Relaxed structures from a DFT study of these cases:
- an O vacancy with added S near the interface of amorphous SiO2 on amorphous InGaZnO4 (model 2)
- an O vacancy near the interface of amorphous SiO2 on amorphous InGaZnO4 (model 2)

They can include metastable forms and reference structures, such as a clean host or a free molecule. Learned potentials proposed many of the starting structures, and made any amorphous part.

A periodic cell (Ga20In20O149SSi35Zn20, charge +2, net moment 2 μB), relaxed in r2SCAN:
245
Lattice="11 0 0 0 11 0 0 0 26.7144" pbc="T T T"
O 4.76 3.168 0.02
In 8.444 5.823 0.108
In 0.039 9.02 0.056
O 3.522 9.05 0.12
Zn 9.041 1.194 0.226
O 7.024 1.494 0.224
Zn 10.762 3.519 0.588
O 7.235 4.005 0.607
O 6.705 6.929 0.741
Zn 5.899 0.185 0.927
O 6.797 9.498 0.903
O 9.751 10.568 1.034
Ga 2.567 10.501 1.084
Zn 2.696 7.553 1.221
O 9.752 7.821 1.278
Zn 2.369 2.528 1.684
O 3.969 6.212 1.687
O 4.249 0.036 1.776
O 9.595 2.416 1.81
O 1.465 9.168 1.816
O 1.059 4.066 1.99
O 9.129 5.343 2.092
O 1.641 0.827 2.163
In 8.462 9.188 2.25
Zn 10.739 6.57 2.335
Zn 10.597 0.707 2.455
In 7.926 3.436 2.576
In 5.734 6.63 2.573
O 1.51 6.829 2.937
O 3.474 3.265 3.023
In 2.832 5.216 3.152
O 6.632 2.002 3.362
O 7.484 7.623 3.444
Ga 4.616 10.217 3.419
O 9.04 10.795 3.493
O 6.785 5.065 3.632
Ga 1.674 8.577 3.631
In 0.08 3.567 3.742
O 3.583 8.721 3.698
O 6.431 10.164 3.739
Ga 8.528 5.985 3.821
Zn 4.833 2.358 3.969
O 0.164 1.585 4.203
Zn 1.963 0.821 4.266
Ga 7.335 0.67 4.439
O 9.181 4.067 4.37
O 4.443 6.211 4.435
O 10.087 6.767 4.41
O 3.918 0.57 4.47
O 0.938 9.989 4.626
O 1.557 4.627 5.028
Zn 6.93 8.64 5.112
Zn 10.098 10.997 5.159
Ga 5.769 5.13 5.3
Ga 3.752 7.663 5.471
O 1.839 7.76 5.54
O 8.68 1.302 5.587
O 4.637 3.591 5.581
Ga 2.801 3.587 6.036
O 5.074 8.96 5.95
O 8.423 9.548 6.011
In 0.292 6.316 6.058
O 6.672 6.75 6.12
O 6.232 0.911 6.182
O 2.35 1.779 6.154
In 9.045 3.253 6.344
O 7.085 4.249 6.378
Ga 1.133 9.457 6.464
In 4.366 10.973 6.46
O 0.017 10.97 6.911
Zn 6.129 2.694 7.103
O 9.553 5.345 7.055
O 4 6.661 7.115
Zn 7.917 0.422 7.267
Ga 0.912 1.518 7.335
O 10.904 3.042 7.293
Ga 7.749 5.817 7.311
O 2.73 9.84 7.257
Zn 5.596 7.727 7.518
O 10.925 8.327 7.472
Ga 9.126 8.853 7.527
O 2.828 4.049 7.802
O 8.067 2.283 8.037
O 1.084 6.094 8.132
Ga 2.939 5.845 8.345
O 8.261 7.457 8.372
O 4.429 0.574 8.496
Zn 10.908 4.549 8.525
O 8.461 10.166 8.716
Zn 3.422 2.453 8.777
O 5.437 3.056 8.843
O 1.702 1.51 8.997
O 7.006 5.448 9.045
O 5.464 8.807 9.021
In 3.524 9.678 9.175
Ga 0.655 7.786 9.258
O 2.579 7.713 9.623
Ga 8.602 2.678 9.743
Ga 8.638 6.206 9.825
O 9.409 4.407 9.924
Ga 5.596 4.581 9.86
O 3.846 5.429 9.998
Zn 9.946 10.617 9.964
O 10.017 1.555 10.127
O 0.55 9.536 10.082
In 5.412 1.207 10.22
In 7.168 9.004 10.161
O 10.394 6.865 10.253
Ga 0.733 2.132 10.417
O 1.086 3.969 10.671
O 3.907 2.671 10.785
O 7.324 1.976 10.885
O 3.514 10.617 11.028
O 7.862 7.198 11.211
Ga 2.854 4.202 11.287
Ga 3.432 7.142 11.252
O 6.163 10.517 11.313
Zn 10.728 5.172 11.497
O 8.809 9.834 11.453
O 5.881 4.652 11.698
O 5.145 7.694 11.781
In 1.56 10.248 11.825
O 1.156 1.292 11.941
O 2.566 5.846 12.289
In 7.71 0.529 12.378
O 2.656 8.486 12.449
Zn 5.107 3.077 12.498
In 9.465 8.11 12.471
In 4.577 9.588 12.565
In 6.55 6.355 12.72
O 10.663 6.464 12.927
O 3.224 3.488 13.03
S 8.818 4.591 13.235
O 6.029 1.684 13.34
Zn 1.311 7.336 13.381
O 0.18 9.188 13.38
In 1.733 2.072 13.811
O 7.95 7.533 13.921
O 1.944 10.973 13.998
O 10.838 2.696 14.243
O 8.324 10.978 14.183
In 3.171 5.163 14.313
O 5.29 10.363 14.273
O 5.104 6.187 14.355
Si 5.428 0.906 14.659
Si 0.797 10.056 14.666
O 3.959 1.585 15.002
Si 9.765 3.58 14.982
O 1.984 6.654 15.147
O 2.353 3.566 15.429
O 10.67 10.93 15.372
Si 9.094 10.595 15.522
O 8.482 2.823 15.638
Si 8.048 7.708 15.553
O 3.951 8.267 15.623
Si 5.103 7.14 15.716
O 1.411 9.075 15.77
O 8.929 9.013 15.85
O 6.31 1.265 15.954
O 6.505 7.818 16.036
O 10.389 4.625 16.058
Si 2.438 7.902 16.118
Si 3.455 2.628 16.154
O 8.682 6.482 16.378
Si 7.699 1.759 16.609
O 4.732 3.528 16.555
O 8.606 0.445 16.806
O 4.56 6.114 16.841
Si 9.688 5.534 17.22
O 2.69 1.818 17.281
Si 4.939 4.745 17.6
O 2.414 7.698 17.697
O 7.415 2.417 18.049
O 6.458 4.863 18.058
O 10.667 6.404 18.169
O 8.97 4.535 18.262
O 0.542 0.773 18.375
Si 1.847 1.732 18.642
Si 7.577 3.883 18.704
O 3.935 4.483 18.816
O 1.348 3.169 19.192
Si 2.6 7.898 19.288
O 9.839 9.723 19.331
Si 10.78 0.032 19.603
O 2.877 1.044 19.683
O 3.086 9.384 19.678
Si 10.898 6.581 19.785
O 3.708 6.881 19.843
O 1.201 7.51 19.982
Si 3.845 5.325 20.209
O 7.389 3.82 20.294
O 9.847 1.111 20.392
O 0.093 5.113 20.467
O 9.706 7.403 20.53
Si 2.577 10.682 20.503
Si 1.217 3.948 20.613
O 0.975 10.575 20.616
Si 9.276 8.957 20.687
O 2.603 4.693 21.009
O 5.217 5.218 20.994
O 7.682 9.012 21.035
Si 6.499 4.415 21.508
O 0.949 2.812 21.742
Si 9.353 0.576 21.848
O 9.816 9.972 21.9
O 7.733 0.519 21.95
O 3.22 10.846 21.956
O 5.925 3.155 22.34
O 7.344 5.476 22.348
O 5.59 9.885 22.309
Si 7.186 9.998 22.252
O 10.015 1.513 22.983
Si 4.38 10.659 23.04
Si 0.455 2.245 23.166
O 9.639 4.984 23.419
O 8.875 7.415 23.421
O 4.972 1.044 23.63
Si 8.297 5.893 23.567
Si 5.358 2.602 23.717
O 7.775 9.709 23.748
O 1.378 1.197 24.024
O 3.984 3.346 24.231
O 0.506 3.468 24.214
O 0.966 5.998 24.289
O 3.77 9.834 24.283
Si 8.857 8.697 24.405
Si 10.808 4.88 24.497
O 6.505 2.887 24.839
O 3.264 7.281 24.844
O 10.27 9.275 24.883
O 7.596 5.661 24.976
Si 3.992 8.646 25.339
Si 2.071 6.343 25.413
O 5.59 8.387 25.432
Si 1.204 1.248 25.642
Si 3.473 3.503 25.749
O 8.172 8.198 25.821
O 2.734 4.922 25.965
O 10.266 4.907 26.053
O 10.792 1.825 26.2
O 2.393 2.322 26.269
O 1.514 10.791 26.275
Si 6.38 2.95 26.446
Si 6.731 8.268 26.536
O 1.313 7.145 26.604

A periodic cell (Ga20In20O149SSi35Zn20), relaxed in r2SCAN:
245
Lattice="11 0 0 0 11 0 0 0 26.7144" pbc="T T T"
O 4.773 3.173 0.001
In 0.008 9.028 0.043
In 8.466 5.865 0.148
O 3.51 9.051 0.117
Zn 9.047 1.156 0.238
O 7.024 1.496 0.206
Zn 10.746 3.511 0.607
O 7.241 4.014 0.599
O 6.702 6.952 0.738
O 6.802 9.522 0.906
Zn 5.925 0.224 1.023
O 9.761 10.53 0.986
Ga 2.55 10.509 1.089
Zn 2.675 7.562 1.233
O 9.722 7.772 1.245
Zn 2.366 2.529 1.721
O 3.965 6.237 1.691
O 4.237 0.032 1.778
O 9.568 2.41 1.798
O 1.448 9.165 1.808
O 1.047 4.063 2.001
O 9.12 5.328 2.114
O 1.639 0.83 2.152
In 8.492 9.217 2.244
Zn 10.582 0.706 2.437
Zn 10.72 6.574 2.36
In 7.908 3.429 2.588
In 5.728 6.657 2.583
O 1.497 6.831 2.933
O 3.538 3.307 2.966
In 2.835 5.228 3.169
O 6.613 1.97 3.329
O 7.482 7.63 3.442
Ga 4.572 10.23 3.435
O 8.947 10.792 3.525
O 6.759 5.067 3.63
Ga 1.651 8.58 3.638
O 3.551 8.726 3.703
O 6.37 10.158 3.742
In 0.062 3.592 3.763
Ga 8.506 5.984 3.838
Zn 4.83 2.362 3.989
O 0.169 1.624 4.224
Zn 1.933 0.822 4.26
Ga 7.369 0.638 4.409
O 9.157 4.083 4.384
O 4.421 6.233 4.438
O 10.071 6.771 4.416
O 3.88 0.594 4.471
O 0.93 10.001 4.617
O 1.548 4.639 5.032
Zn 10.098 0.096 5.13
Zn 6.897 8.661 5.107
Ga 5.741 5.135 5.305
Ga 3.72 7.677 5.49
O 1.806 7.76 5.542
O 8.645 1.359 5.596
O 4.597 3.613 5.571
O 5.038 8.973 5.961
Ga 2.775 3.599 6.061
In 0.25 6.345 6.098
O 6.635 6.746 6.11
O 8.318 9.575 6.078
O 6.198 0.917 6.184
O 2.357 1.788 6.206
In 9.033 3.266 6.372
O 7.056 4.245 6.377
Ga 1.089 9.489 6.462
In 4.331 10.997 6.467
O 10.996 10.996 6.919
Zn 6.145 2.671 7.124
O 9.524 5.361 7.078
O 3.979 6.681 7.126
Zn 7.911 0.413 7.252
O 10.9 3.074 7.319
Ga 7.706 5.814 7.315
O 2.7 9.833 7.251
Ga 0.891 1.534 7.356
O 10.884 8.337 7.447
Zn 5.588 7.757 7.523
Ga 9.078 8.854 7.548
O 2.777 4.085 7.818
O 8.067 2.287 8.058
O 1.046 6.123 8.177
Ga 2.911 5.881 8.361
O 8.175 7.457 8.35
O 4.384 0.562 8.509
Zn 10.911 4.555 8.594
Zn 3.392 2.473 8.782
O 5.38 3.046 8.824
O 8.462 10.17 8.753
O 1.665 1.545 9.027
O 7.009 5.397 9.049
O 5.44 8.801 9.056
In 3.488 9.675 9.179
Ga 0.643 7.83 9.267
O 2.58 7.715 9.637
Ga 8.568 2.693 9.766
Ga 5.563 4.564 9.842
Ga 8.641 6.219 9.813
O 9.412 4.428 9.957
O 3.826 5.439 9.984
O 0.63 9.612 10.037
Zn 9.956 10.613 9.985
O 9.974 1.567 10.202
O 10.271 7.1 10.223
In 7.165 8.989 10.193
In 5.338 1.159 10.257
Ga 0.704 2.13 10.466
O 3.862 2.677 10.787
O 1.017 3.956 10.802
O 7.255 1.963 10.852
O 3.571 10.633 11.042
Ga 3.517 7.117 11.238
O 7.834 7.17 11.2
Ga 2.819 4.195 11.321
O 6.196 10.504 11.35
O 8.837 9.822 11.473
O 5.787 4.651 11.677
Zn 10.462 4.863 11.841
O 5.211 7.661 11.821
In 1.608 10.241 11.834
O 1.149 1.258 11.967
O 2.685 5.836 12.313
In 9.565 8.024 12.337
In 7.754 0.569 12.361
O 2.722 8.486 12.429
Zn 5.113 3.061 12.493
In 4.638 9.559 12.582
In 6.646 6.243 12.739
O 10.795 6.461 12.835
O 3.218 3.448 13.059
S 8.561 4.229 13.135
O 6.017 1.66 13.338
Zn 1.385 7.31 13.311
O 0.232 9.215 13.348
In 1.72 2.068 13.827
O 8.06 7.442 13.887
O 1.992 10.984 14.04
O 8.318 0.036 14.196
O 10.85 2.776 14.186
In 3.209 5.142 14.311
O 5.288 10.353 14.313
O 5.141 6.157 14.382
Si 5.447 0.897 14.673
Si 0.824 10.053 14.65
Si 9.683 3.592 14.884
O 3.989 1.592 15.031
O 2.019 6.636 15.138
O 10.694 10.942 15.35
O 2.353 3.568 15.46
Si 8.09 7.702 15.496
Si 9.12 10.586 15.493
O 3.967 8.266 15.6
O 8.551 2.77 15.729
Si 5.151 7.17 15.689
O 9.001 8.992 15.778
O 1.416 9.064 15.77
O 10.301 4.682 15.947
O 6.536 7.916 15.918
O 6.326 1.266 15.976
Si 2.456 7.893 16.088
Si 3.485 2.653 16.152
O 4.749 3.601 16.508
O 8.604 6.512 16.457
Si 7.733 1.707 16.636
O 8.611 0.367 16.819
O 4.703 6.202 16.906
Si 9.658 5.519 17.179
O 2.779 1.845 17.323
Si 4.984 4.779 17.589
O 2.457 7.679 17.675
O 7.453 2.344 18.098
O 6.485 4.793 18.106
O 10.669 6.369 18.133
O 8.998 4.489 18.243
O 0.594 0.773 18.36
Si 1.89 1.742 18.645
Si 7.622 3.822 18.719
O 3.928 4.525 18.771
O 1.366 3.169 19.193
Si 2.617 7.895 19.261
O 9.863 9.727 19.298
Si 10.81 0.032 19.573
O 2.898 1.052 19.709
Si 10.906 6.575 19.738
O 3.096 9.387 19.65
O 3.714 6.895 19.872
O 1.203 7.514 19.932
Si 3.865 5.328 20.185
O 7.454 3.79 20.32
O 9.878 1.116 20.36
O 0.12 5.123 20.455
O 9.716 7.404 20.486
Si 2.593 10.673 20.497
Si 1.238 3.954 20.609
O 0.991 10.565 20.599
Si 9.292 8.96 20.65
O 5.256 5.191 20.935
O 2.634 4.686 20.998
O 7.698 9.021 21.003
Si 6.517 4.385 21.5
O 0.964 2.824 21.741
Si 9.373 0.58 21.812
O 7.752 0.526 21.901
O 9.832 9.975 21.86
O 3.235 10.815 21.95
Si 7.21 10.007 22.228
O 5.904 3.133 22.319
O 5.614 9.89 22.296
O 7.321 5.438 22.384
O 10.027 1.514 22.951
Si 4.397 10.647 23.038
Si 0.461 2.252 23.162
O 9.641 5.005 23.425
O 8.815 7.418 23.388
O 4.977 1.038 23.623
Si 8.285 5.89 23.587
Si 5.357 2.598 23.715
O 7.814 9.74 23.717
O 1.382 1.207 24.018
O 3.983 3.341 24.224
O 0.494 3.476 24.203
O 0.976 5.994 24.284
O 3.78 9.822 24.271
Si 8.864 8.694 24.386
Si 10.807 4.889 24.508
O 6.511 2.895 24.823
O 3.271 7.281 24.835
O 10.307 9.201 24.828
O 7.616 5.67 25.009
Si 3.992 8.646 25.348
Si 2.077 6.347 25.413
O 5.591 8.4 25.433
Si 1.21 1.256 25.644
Si 3.478 3.502 25.749
O 8.162 8.236 25.803
O 2.748 4.926 25.953
O 10.273 4.909 26.059
O 10.796 1.832 26.188
O 2.397 2.33 26.258
O 1.528 10.796 26.254
Si 6.396 2.957 26.439
Si 6.732 8.297 26.544
O 1.315 7.147 26.594

A periodic cell (Ga20In20O149SSi35Zn20, charge +2), relaxed in r2SCAN:
245
Lattice="11 0 0 0 11 0 0 0 26.7144" pbc="T T T"
O 4.763 3.176 0.032
In 8.458 5.843 0.126
In 0.022 9.027 0.053
O 3.523 9.048 0.126
Zn 9.048 1.174 0.233
O 7.029 1.501 0.244
Zn 10.763 3.518 0.587
O 7.238 4.013 0.612
O 6.704 6.934 0.742
O 6.796 9.504 0.91
Zn 5.903 0.192 0.953
O 9.759 10.551 1.023
Ga 2.568 10.499 1.092
Zn 2.685 7.558 1.226
O 9.736 7.806 1.277
Zn 2.374 2.514 1.697
O 3.957 6.213 1.687
O 4.245 0.041 1.79
O 9.601 2.426 1.83
O 1.462 9.165 1.82
O 1.066 4.055 1.994
O 9.131 5.336 2.111
O 1.645 0.817 2.194
In 8.471 9.21 2.251
Zn 10.579 0.702 2.45
Zn 10.725 6.582 2.355
In 7.91 3.432 2.58
In 5.727 6.631 2.571
O 1.5 6.831 2.94
O 3.47 3.251 3.05
In 2.817 5.207 3.144
O 6.63 1.991 3.377
O 7.478 7.624 3.44
Ga 4.593 10.219 3.435
O 8.973 10.809 3.527
O 6.77 5.06 3.637
Ga 1.663 8.581 3.639
In 0.041 3.565 3.725
O 3.569 8.714 3.699
Ga 8.511 5.987 3.83
O 6.396 10.157 3.758
Zn 4.836 2.337 3.996
O 0.155 1.593 4.231
Zn 1.951 0.836 4.279
Ga 7.368 0.644 4.422
O 9.156 4.068 4.39
O 4.426 6.197 4.428
O 10.072 6.769 4.424
O 3.896 0.563 4.5
O 0.93 9.993 4.632
O 1.528 4.627 5.021
Zn 10.096 0.017 5.144
Zn 6.914 8.637 5.107
Ga 5.75 5.117 5.304
Ga 3.738 7.651 5.463
O 1.828 7.76 5.548
O 8.67 1.31 5.636
O 4.619 3.576 5.597
Ga 2.774 3.586 6.01
O 5.052 8.949 5.958
O 8.364 9.552 6.048
In 0.272 6.312 6.073
O 6.657 6.74 6.105
O 6.216 0.922 6.199
O 2.305 1.785 6.154
In 9.014 3.263 6.369
O 7.049 4.235 6.407
Ga 1.123 9.456 6.471
In 4.377 10.955 6.493
O 10.986 10.949 6.917
O 9.534 5.343 7.083
O 4 6.634 7.095
Zn 6.106 2.676 7.167
Zn 7.888 0.39 7.269
Ga 0.858 1.509 7.327
O 10.854 3.034 7.344
Ga 7.73 5.822 7.306
O 2.714 9.864 7.275
Zn 5.579 7.72 7.513
O 10.91 8.309 7.465
Ga 9.113 8.85 7.532
O 2.824 4.026 7.783
O 7.974 2.272 8.077
O 1.092 6.083 8.129
Ga 2.943 5.822 8.323
O 8.228 7.461 8.371
O 4.452 0.595 8.55
Zn 10.922 4.541 8.589
Zn 3.4 2.406 8.711
O 8.451 10.161 8.731
O 5.407 3.046 8.932
O 1.681 1.477 8.973
O 6.987 5.444 9.033
O 5.436 8.795 9.02
In 3.515 9.704 9.194
Ga 0.655 7.77 9.253
O 2.583 7.734 9.616
Ga 8.585 2.659 9.761
Ga 8.623 6.198 9.814
Ga 5.581 4.622 9.891
O 9.363 4.391 9.957
O 3.857 5.451 9.972
Zn 9.949 10.609 9.955
O 10.011 1.546 10.055
In 7.151 8.991 10.142
O 0.544 9.517 10.07
O 10.379 6.839 10.216
Ga 0.73 2.123 10.402
In 5.254 1.229 10.453
O 3.722 2.667 10.648
O 1.042 3.977 10.62
O 7.333 2.015 11.005
O 3.519 10.66 11.063
Ga 3.473 7.14 11.211
O 7.875 7.206 11.2
Ga 2.832 4.187 11.29
O 6.154 10.504 11.315
O 8.819 9.796 11.444
Zn 10.667 5.128 11.538
O 5.912 4.688 11.704
O 5.168 7.727 11.77
In 1.534 10.225 11.823
O 1.037 1.233 11.923
O 2.681 5.835 12.272
In 7.716 0.353 12.439
In 9.538 8.069 12.44
O 2.675 8.483 12.425
Zn 6.901 3.275 12.586
In 4.546 9.579 12.61
In 6.574 6.419 12.726
O 3.024 3.38 12.95
O 10.793 6.487 12.867
S 8.696 4.487 13.25
O 6.151 1.694 13.342
Zn 1.414 7.281 13.384
O 0.182 9.227 13.35
In 1.656 2.04 13.788
O 8.028 7.539 13.911
O 1.975 10.96 13.999
O 10.767 2.645 14.243
In 3.282 5.035 14.227
O 5.401 10.396 14.221
O 8.433 10.961 14.238
O 5.163 6.153 14.354
Si 5.498 0.939 14.648
Si 0.832 10.024 14.657
O 4.021 1.562 14.991
Si 9.71 3.542 14.988
O 2.115 6.551 15.112
O 2.374 3.519 15.394
Si 8.098 7.694 15.548
O 10.753 10.883 15.457
O 4.002 8.252 15.584
Si 9.172 10.556 15.585
O 8.474 2.79 15.721
Si 5.157 7.128 15.7
O 1.447 8.96 15.679
O 9.004 8.97 15.892
O 6.345 1.227 15.986
O 10.368 4.606 16.027
O 6.545 7.849 15.982
Si 3.487 2.598 16.123
Si 2.5 7.825 16.074
O 8.657 6.442 16.388
O 4.741 3.544 16.51
Si 7.723 1.7 16.674
O 8.65 0.398 16.861
O 4.656 6.133 16.863
Si 9.681 5.493 17.212
O 2.724 1.814 17.272
Si 4.968 4.731 17.588
O 2.459 7.663 17.658
O 7.435 2.342 18.122
O 6.477 4.788 18.081
O 10.661 6.373 18.152
O 8.988 4.479 18.259
O 0.571 0.762 18.363
Si 1.875 1.722 18.63
Si 7.604 3.827 18.734
O 3.933 4.482 18.782
O 1.368 3.152 19.189
Si 2.623 7.88 19.252
O 9.856 9.717 19.319
Si 10.804 0.023 19.589
O 3.1 9.371 19.638
O 2.903 1.03 19.672
Si 10.911 6.568 19.762
O 3.724 6.872 19.837
O 1.214 7.5 19.931
Si 3.861 5.312 20.184
O 7.437 3.801 20.329
O 9.876 1.106 20.381
O 0.117 5.106 20.457
O 9.728 7.396 20.518
Si 2.598 10.661 20.481
Si 1.238 3.938 20.605
O 0.997 10.557 20.6
Si 9.296 8.95 20.676
O 5.244 5.192 20.95
O 2.628 4.679 20.996
O 7.702 9.006 21.03
Si 6.51 4.399 21.512
O 0.969 2.813 21.746
Si 9.375 0.57 21.834
O 7.754 0.515 21.932
O 9.836 9.966 21.887
O 3.24 10.815 21.937
Si 7.207 9.996 22.244
O 5.917 3.149 22.346
O 5.611 9.881 22.313
O 7.324 5.468 22.372
O 10.033 1.504 22.974
Si 4.391 10.647 23.034
Si 0.467 2.245 23.165
O 9.634 4.982 23.427
O 8.858 7.409 23.419
O 4.966 1.038 23.626
Si 8.29 5.889 23.578
Si 5.354 2.594 23.723
O 7.799 9.719 23.742
O 1.39 1.203 24.034
O 3.983 3.34 24.244
O 0.501 3.467 24.217
O 0.966 5.996 24.293
O 3.773 9.827 24.279
Si 8.866 8.694 24.401
Si 10.806 4.88 24.501
O 6.501 2.877 24.847
O 3.265 7.279 24.852
O 10.293 9.242 24.863
O 7.602 5.662 24.996
Si 3.993 8.646 25.342
Si 2.069 6.345 25.418
O 5.592 8.392 25.436
Si 1.21 1.255 25.651
Si 3.475 3.507 25.761
O 8.174 8.212 25.822
O 2.733 4.924 25.972
O 10.268 4.909 26.059
O 10.796 1.827 26.21
O 2.396 2.328 26.286
O 1.522 10.801 26.287
Si 6.384 2.954 26.454
Si 6.734 8.277 26.54
O 1.31 7.148 26.607

A periodic cell (Ga20In20O149SSi35Zn20, charge +2), relaxed in r2SCAN:
245
Lattice="11 0 0 0 11 0 0 0 26.7144" pbc="T T T"
O 4.797 3.171 0.014
In 0.042 9.024 0.009
In 8.49 5.872 0.111
O 3.542 9.052 0.1
Zn 9.08 1.165 0.222
O 7.064 1.507 0.213
Zn 10.79 3.522 0.582
O 7.269 4.026 0.594
O 6.709 6.938 0.716
Zn 5.935 0.2 0.922
O 6.824 9.508 0.888
O 9.79 10.531 0.959
Ga 2.58 10.506 1.061
Zn 2.721 7.564 1.216
O 9.763 7.77 1.222
O 4.27 0.039 1.741
Zn 2.412 2.534 1.697
O 3.994 6.233 1.708
O 9.636 2.426 1.819
O 1.487 9.164 1.796
O 1.094 4.08 1.986
O 1.668 0.832 2.131
O 9.148 5.341 2.098
In 8.53 9.21 2.199
Zn 10.77 6.567 2.312
Zn 10.625 0.693 2.403
In 7.954 3.453 2.561
In 5.77 6.65 2.571
O 3.508 3.281 3.045
O 1.524 6.831 2.957
In 2.857 5.227 3.161
O 6.66 2.007 3.32
O 7.512 7.64 3.428
Ga 4.611 10.233 3.389
O 8.993 10.779 3.493
Ga 1.688 8.591 3.61
In 0.086 3.553 3.712
O 6.81 5.084 3.655
O 3.59 8.731 3.7
O 6.402 10.165 3.739
Ga 8.555 6.006 3.816
Zn 4.882 2.367 3.975
Zn 1.982 0.815 4.198
O 0.22 1.608 4.247
Ga 7.428 0.643 4.323
O 3.916 0.594 4.429
O 9.208 4.095 4.377
O 10.103 6.802 4.409
O 4.479 6.235 4.46
O 0.975 9.991 4.617
O 1.575 4.629 5.048
Zn 10.141 0.072 5.099
Zn 6.93 8.669 5.08
Ga 5.81 5.166 5.323
Ga 3.76 7.683 5.469
O 8.669 1.339 5.556
O 4.675 3.617 5.597
O 1.852 7.763 5.563
Ga 2.835 3.595 6.036
In 0.317 6.316 6.027
O 5.066 8.977 5.963
O 8.36 9.555 6.065
O 6.2 0.951 6.168
O 2.438 1.779 6.21
O 6.724 6.792 6.18
In 9.037 3.248 6.324
In 4.349 0.014 6.42
O 7.107 4.299 6.437
Ga 1.142 9.456 6.454
O 0.015 10.944 6.913
Zn 6.123 2.714 7.064
O 9.582 5.358 7.064
O 4.006 6.674 7.14
Zn 7.885 0.406 7.166
Ga 0.936 1.484 7.286
O 10.895 2.992 7.301
O 2.737 9.866 7.255
Ga 7.795 5.851 7.372
Zn 5.599 7.76 7.501
O 10.941 8.317 7.497
Ga 9.16 8.886 7.522
O 2.844 4.055 7.819
O 8.058 2.265 8.029
O 1.085 6.091 8.167
Zn 10.918 4.534 8.442
Ga 2.945 5.848 8.352
O 4.466 0.585 8.496
O 8.38 7.498 8.497
Zn 3.436 2.428 8.737
O 8.46 10.216 8.693
O 5.467 3.121 8.836
O 1.742 1.424 8.958
O 5.469 8.779 9.048
O 7.052 5.538 9.127
In 3.549 9.69 9.147
Ga 0.639 7.752 9.279
O 2.56 7.726 9.636
Ga 8.637 2.679 9.691
O 9.419 4.412 9.909
Ga 5.636 4.633 9.862
Ga 8.692 6.264 9.948
Zn 9.966 10.653 9.871
In 5.521 1.275 10.122
O 10.043 1.572 10.129
O 3.853 5.438 10.055
In 7.214 9.055 10.084
O 0.496 9.507 10.081
Ga 0.788 2.067 10.351
O 10.505 6.778 10.442
O 1.182 3.888 10.558
O 3.955 2.639 10.787
O 7.371 2.044 10.9
O 3.442 10.573 11.016
Ga 2.891 4.185 11.235
Zn 10.816 5.009 11.316
Ga 3.306 7.16 11.279
O 7.894 7.308 11.327
O 6.145 10.546 11.269
O 8.801 9.945 11.392
O 5.967 4.685 11.716
O 5.025 7.705 11.793
In 1.509 10.22 11.791
O 1.157 1.283 11.925
In 7.692 0.551 12.345
O 2.35 5.853 12.278
Zn 5.141 3.095 12.432
O 2.576 8.482 12.502
In 4.542 9.63 12.52
In 6.447 6.459 12.681
In 9.199 8.467 12.785
O 3.269 3.547 12.994
O 6.029 1.678 13.278
S 9.629 5.2 13.281
Zn 1.213 7.348 13.412
O 0.144 9.182 13.401
O 10.304 6.692 13.562
In 1.791 2.077 13.748
O 8.407 10.599 14.019
O 1.922 10.982 13.991
O 7.738 7.552 14.052
O 5.278 10.379 14.249
O 10.88 2.649 14.278
In 3.138 5.2 14.284
O 5.089 6.183 14.371
Si 5.404 0.931 14.599
Si 0.801 10.059 14.673
O 3.939 1.598 14.96
Si 9.955 3.659 15.041
O 1.945 6.662 15.156
O 2.367 3.585 15.387
O 10.635 10.864 15.389
O 8.513 3.001 15.468
Si 9.063 10.528 15.501
Si 7.964 7.66 15.683
O 3.95 8.239 15.668
O 6.351 1.373 15.816
Si 5.057 7.072 15.776
O 1.427 9.086 15.768
O 8.806 8.997 15.989
Si 3.424 2.62 16.139
Si 2.423 7.896 16.141
O 10.528 4.591 16.225
O 8.754 6.425 16.339
O 6.457 7.657 16.266
Si 7.729 1.911 16.452
O 8.594 0.571 16.622
O 4.717 3.439 16.625
O 4.407 6.003 16.807
O 2.597 1.803 17.214
Si 9.742 5.559 17.293
Si 4.902 4.698 17.621
O 2.374 7.713 17.72
O 7.466 2.52 17.908
O 6.44 4.917 17.986
O 10.69 6.469 18.216
O 8.96 4.62 18.336
O 0.507 0.785 18.377
Si 1.821 1.732 18.622
Si 7.549 3.943 18.669
O 3.984 4.422 18.892
O 1.359 3.177 19.187
Si 2.613 7.896 19.311
O 9.841 9.73 19.34
Si 10.779 0.04 19.623
O 2.885 1.033 19.618
O 3.112 9.377 19.696
Si 10.92 6.601 19.843
O 3.732 6.858 19.8
O 1.237 7.506 20.047
O 7.28 3.793 20.232
Si 3.854 5.321 20.25
O 9.851 1.125 20.406
O 0.09 5.11 20.47
Si 2.599 10.696 20.491
Si 1.217 3.946 20.619
O 9.726 7.423 20.569
O 0.996 10.585 20.606
Si 9.283 8.975 20.709
O 2.588 4.713 21.023
O 7.69 9.036 21.035
O 5.202 5.245 21.078
Si 6.478 4.382 21.517
O 0.955 2.799 21.731
Si 9.357 0.595 21.866
O 9.833 9.995 21.903
O 3.254 10.904 21.929
O 7.738 0.536 21.953
O 5.91 3.106 22.322
O 7.395 5.387 22.337
O 5.597 9.895 22.304
Si 7.192 10.014 22.262
O 10.023 1.533 22.994
Si 4.385 10.663 23.04
Si 0.471 2.253 23.172
O 9.692 5.016 23.408
O 8.813 7.414 23.366
Si 8.318 5.873 23.559
O 4.985 1.026 23.67
Si 5.371 2.587 23.728
O 7.803 9.729 23.744
O 1.399 1.203 24.014
O 4.003 3.345 24.229
O 0.538 3.483 24.204
O 3.748 9.806 24.241
O 1.014 6.001 24.281
Si 8.871 8.678 24.377
Si 10.847 4.897 24.499
O 6.53 2.894 24.826
O 3.312 7.262 24.841
O 10.315 9.188 24.81
O 7.639 5.64 24.976
Si 4.011 8.646 25.323
Si 2.111 6.34 25.415
O 5.615 8.425 25.405
Si 1.234 1.254 25.638
Si 3.503 3.501 25.753
O 8.184 8.196 25.797
O 2.766 4.919 25.972
O 10.302 4.92 26.05
O 10.825 1.838 26.189
O 1.542 10.789 26.243
O 2.427 2.319 26.263
Si 6.421 2.964 26.439
Si 6.746 8.284 26.521
O 1.349 7.144 26.598
